Relaxed surfaces of Mn4As3 (C2/m)

Miller indices refer to the conventional cell with roughly a = 13.4 Å, b = 3.7 Å, c = 9.6 Å, beta = 102.0°. A slab's termination, or an adsorbate's site, needn't be the most stable one. Unless it was free, the lattice is the bulk crystal's, which may come from another functional.

A (20-1) slab (24 As and 32 Mn atoms, net moment 33.7 μB), relaxed in r2SCAN with the first 22 atoms held:
56
Lattice="7.4459 0 0 1.8615 10.656 0 0 0 26.3559" pbc="T T F"
As 3.723 1.462 11.413
As 7.446 1.462 11.413
Mn 3.723 10.097 11.444
Mn 7.446 10.097 11.444
As 1.861 8.269 11.461
As 5.584 8.269 11.461
As 3.723 5.029 12.325
As 7.446 5.029 12.325
Mn 1.861 3.154 12.35
Mn 5.584 3.154 12.35
Mn 3.723 7.536 13.178
Mn 7.446 7.536 13.178
Mn 3.723 1.215 13.937
Mn 7.446 1.215 13.937
As 3.723 10.033 14.026
As 7.446 10.033 14.026
As 1.861 2.874 14.896
As 5.584 2.874 14.896
Mn 3.723 4.966 14.914
Mn 7.446 4.966 14.914
As 1.861 6.776 14.89
As 5.584 6.776 14.89
Mn 7.448 0.261 7.82
As 7.449 2.714 7.806
As 3.725 2.647 7.885
Mn 1.903 4.425 8.103
Mn 5.546 4.432 8.11
As 3.808 9.853 8.793
As 7.338 9.894 8.782
As 3.719 6.076 8.911
As 7.453 6.082 8.856
Mn 5.605 8.061 8.925
Mn 1.822 8.149 8.973
Mn 1.921 1.667 9.496
Mn 5.531 1.684 9.503
Mn 3.722 3.799 10.113
Mn 7.449 3.785 10.083
Mn 1.852 5.882 10.801
Mn 5.594 5.881 10.813
Mn 1.87 9.156 15.619
Mn 5.577 9.158 15.609
Mn 5.59 0.62 16.137
Mn 1.856 0.645 16.155
Mn 3.796 2.707 16.845
Mn 7.371 2.711 16.847
Mn 1.867 6.894 17.38
Mn 5.579 6.965 17.428
As 7.453 8.863 17.541
As 3.807 5.176 17.566
As 7.362 5.183 17.566
As 3.717 8.909 17.563
Mn 5.634 10.601 18.17
Mn 9.258 10.608 18.18
As 5.582 1.707 18.438
As 1.864 1.649 18.509
Mn 1.859 4.1 18.532

A (20-1) slab (12 As and 16 Mn atoms, net moment 16.7 μB), relaxed in r2SCAN with the first 12 atoms held:
28
Lattice="3.723 0 0 1.8615 10.656 0 0 0 25.5973" pbc="T T F"
As 1.861 0.748 10.702
Mn 3.723 2.576 10.686
As 1.861 4.597 10.654
Mn 3.723 6.289 11.592
As 1.861 8.164 11.567
Mn 3.723 0.015 12.419
Mn 1.861 4.35 13.178
As 3.723 2.512 13.267
As 3.723 6.009 14.137
As 3.723 9.911 14.131
Mn 1.861 8.101 14.155
Mn 1.861 1.644 14.84
As 1.861 5.751 7.154
Mn 3.723 7.533 7.373
As 3.723 2.358 8.104
As 1.861 9.209 8.138
Mn 1.861 0.715 8.203
Mn 3.723 4.813 8.756
Mn 1.861 6.928 9.351
Mn 3.723 9.02 10.035
Mn 3.723 3.777 15.387
Mn 1.861 5.828 16.093
Mn 3.723 10.168 16.655
As 3.723 1.39 16.81
As 1.861 8.355 16.862
Mn 1.861 3.069 17.403
As 3.723 4.754 17.802
Mn 3.723 7.174 17.943

A (001) slab (24 As and 32 Mn atoms, net moment 33.1 μB), relaxed in r2SCAN with the first 30 atoms held:
56
Lattice="7.0534 0 0 1.9651 7.1819 0 0 0 33.1945" pbc="T T F"
As 4 2.765 11.864
As 4.983 6.356 11.864
As 6.672 0.104 12.509
As 7.654 3.695 12.509
Mn 1.843 1.426 12.555
Mn 2.825 5.017 12.555
Mn 4.434 0.717 13.643
Mn 5.417 4.308 13.643
As 2.298 1.301 15.002
As 3.28 4.892 15.002
Mn 0.986 3.59 15.117
Mn 1.968 7.181 15.117
As 5.752 2.286 15.257
As 6.734 5.877 15.257
Mn 3.614 2.871 16.597
Mn 4.596 6.462 16.597
Mn 6.221 2.158 17.707
As 1.37 3.485 17.734
Mn 7.204 5.749 17.707
As 2.352 7.076 17.734
As 4.037 0.825 18.463
As 5.019 4.416 18.463
Mn 1.733 1.456 19.387
Mn 2.716 5.047 19.387
Mn 6.109 0.259 19.862
Mn 7.091 3.849 19.862
Mn 4.445 2.644 20.377
Mn 5.427 6.235 20.377
As 2.175 3.265 21.321
As 3.157 6.856 21.321
Mn 5.35 2.413 7.94
As 3.024 3.031 8.076
As 4.148 6.594 8.233
Mn 1.994 5.308 8.397
Mn 0.986 1.602 8.503
As 5.826 0.272 9.016
As 6.875 4 8.984
Mn 3.483 0.958 9.907
Mn 4.492 4.586 9.896
Mn 1.877 3.354 10.393
Mn 2.856 6.927 10.426
Mn 6.273 2.152 10.917
Mn 7.237 5.737 10.946
As 4.808 0.614 21.915
As 5.797 4.205 21.932
Mn 8.051 5.527 22.05
Mn 7.054 1.92 22.075
Mn 2.617 1.251 23.209
Mn 3.585 4.766 23.217
Mn 5.313 0.52 24.364
Mn 6.234 4.042 24.429
As 8.409 5.341 24.544
As 7.485 1.89 24.577
As 4.085 2.728 24.79
As 5.127 6.333 24.861
Mn 2.891 6.91 25.573

A (10-1) slab (18 As and 24 Mn atoms, net moment 24.2 μB), relaxed in r2SCAN with the first 16 atoms held:
42
Lattice="3.723 0 0 0 15.0549 0 0 0 27.8105" pbc="T T F"
As 1.861 11.718 11.414
As 0 2.523 12.123
Mn 0 13.437 12.069
Mn 0 10.292 12.507
As 1.861 5.837 12.63
Mn 0 7.518 13.348
As 1.861 14.572 13.613
Mn 0 4.477 13.909
Mn 1.861 12.022 13.873
As 1.861 9.382 14.13
Mn 0 1.427 14.469
As 1.861 3.094 15.173
Mn 0 13.681 15.304
As 0 6.425 15.687
Mn 0 10.556 15.667
As 1.861 12.285 16.397
As 0 2.044 7.096
Mn 1.861 3.645 7.983
Mn 1.861 0.714 8.305
As 0 11.182 8.351
Mn 1.861 12.804 9.149
As 0 4.862 9.348
Mn 0 2.32 9.598
Mn 1.861 9.904 9.676
As 0 14.635 9.764
Mn 1.861 6.685 10.224
As 0 8.427 10.722
Mn 1.861 3.925 11.066
Mn 1.861 0.816 11.376
Mn 1.861 8.145 16.345
Mn 1.861 4.971 16.803
As 0 0.521 17.064
Mn 1.861 2.246 17.57
As 0 9.321 17.981
Mn 0 6.686 18.126
Mn 1.861 14.112 18.14
As 0 3.946 18.509
Mn 1.861 11.213 18.679
Mn 1.861 8.182 19.501
As 0 12.85 19.465
Mn 1.861 5.272 19.763
As 0 6.829 20.666

A (312) slab (30 As and 40 Mn atoms, net moment 40.6 μB), relaxed in r2SCAN with the first 16 atoms held:
70
Lattice="8.8018 0 0 3.261 11.7401 0 0 0 24.6857" pbc="T T F"
As 4.419 1.444 10.591
As 7.397 7.058 11.776
Mn 4.845 6.851 12.013
Mn 9.263 8.909 12.05
As 10.404 11.339 12.01
As 7.353 3.452 12.069
Mn 4.727 3.394 12.34
Mn 9.195 5.268 12.292
Mn 6.329 9.292 12.331
Mn 9.065 1.524 12.395
As 2.106 3.355 12.631
As 2.307 7.267 12.723
Mn 3.421 9.694 12.654
Mn 7.887 11.693 12.696
As 5.317 11.479 12.909
As 5.034 5.353 14.094
As 3.328 10.551 7.041
As 2.93 3.003 7.419
As 3.049 6.739 7.439
Mn 1.936 0.611 7.56
Mn 9.66 10.394 7.555
Mn 7.814 0.918 7.765
Mn 4.764 4.861 7.79
As 6.773 6.736 7.789
Mn 4.836 8.53 7.787
Mn 9.327 6.808 7.905
Mn 4.832 1.456 8.044
As 6.776 3.129 8.038
As 7.132 10.732 7.956
Mn 9.316 3.276 8.144
As 9.788 8.759 9.498
Mn 7.181 8.475 9.587
Mn 11.661 10.626 9.701
As 0.72 1.263 9.804
As 9.691 5.112 9.777
Mn 7.056 5.113 9.896
Mn 2.649 3.205 10.037
Mn 2.765 6.93 9.978
Mn 8.679 10.992 10.028
Mn 6.966 1.728 10.302
As 4.477 5.049 10.348
Mn 5.862 11.347 10.318
As 4.677 8.972 10.413
As 8.035 9.659 14.297
As 4.964 1.751 14.357
Mn 2.514 5.08 14.396
Mn 6.869 7.247 14.36
Mn 3.977 7.582 14.644
Mn 6.793 3.586 14.654
Mn 9.92 11.58 14.737
Mn 2.373 1.68 14.805
As 8.529 1.678 14.896
As 8.75 5.604 14.898
Mn 9.816 8.035 15.051
Mn 5.546 10.078 15.114
As 2.948 9.787 15.224
Mn 8.911 3.537 16.505
Mn 4.593 5.403 16.634
As 2.644 3.676 16.687
As 5.632 7.904 16.732
Mn 0.096 0.025 16.8
As 2.673 0.079 16.926
Mn 4.662 1.913 16.91
Mn 10.393 5.905 16.854
Mn 7.832 9.921 16.921
Mn 7.514 6.232 17.145
Mn 3.112 8.118 17.183
As 6.346 0.019 17.263
As 6.476 3.826 17.27
As 9.433 8.014 17.692
